RbLiCdSe2 (I-4m2)

This crystal was built from RbLiCdS2 (I-4m2; itself a constructed crystal) by replacing S by Se.

Method
Structure relaxed by r2SCAN in the program VASP. Also run on that structure: the hybrid HSE06 (VASP).

Computing times, on virtual CPUs of a shared Intel Xeon server
Method | k-points | One run
r2SCAN (VASP) | 6×6×6 | not given
rSCAN (GPAW) | 6×6×6 | 6.2 min on 2 CPUs
M11-L (VASP) | 6×6×6 | not given
DD-PBE0 (VASP) | 3×3×3 | not given
HSE06 (VASP) | 3×3×3 | not given
One run is the wall time to compute the 5-atom cell from scratch, at fixed geometry with those k-points, plus any analysis of its bands, orbitals and charges, which differs between methods. One run of DD-PBE0 (VASP) leaves out the run for its permittivity.

A mobility here is the drift mobility that phonons alone allow, with no impurities, defects or alloy disorder; a Hall mobility can be 0.6 to 2 times that. It is from the Boltzmann equation at the r2SCAN geometry, with bands fitted to a separate HSE06 run and spin–orbit coupling added. The phonons and couplings are PBEsol's, as the program for them takes no meta-GGA. The phonons are adjusted to match the speeds of sound and zone-centre vibrations of r2SCAN (VASP), and PBEsol's permittivity is lowered by a rule tuned to measured ones. In tests with r2SCAN the mobility was 0.7 to 1.2 times the highest measured one for the purest crystals (Si, Ge, GaAs and InP). Across 33 crystals this ratio was typically 1.3, as it was with PBEsol, and between 0.8 and 5 in four cases out of five. A change of under about 10% can be numerical.

Structure
{"space_group": "I-4m2 (No. 119)", "abc_angstrom": [4.343, 4.343, 14.41], "angles": [90, 90, 90], "sites": [["Li", "2c", 0, 0.5, 0.25], ["Se", "4e", 0, 0, 0.3573], ["Rb", "2a", 0, 0, 0], ["Cd", "2d", 0.5, 0, 0.25]]}

Stability
At 0 K, r2SCAN finds no imaginary vibration at the zone centre.

Properties
Method | Band gap (eV) | Formation energy (eV/atom) | Volume per atom (Å³) | Electron mobility at 300 K (mean over directions), in cm²/(V s)
r2SCAN | 2.05 | −1.224 | 27.18 | 126
HSE06 | 2.46 | n/a | n/a | n/a

In r2SCAN the gap is direct; the valence edge is mainly Se p; the conduction edge is mainly Cd s and Se s. LDA in the program GPAW disagrees on the volume per atom, giving 24.67 Å³. Local-orbital PBEsol in the program PySCF disagrees on the band gap, giving 1.41 eV.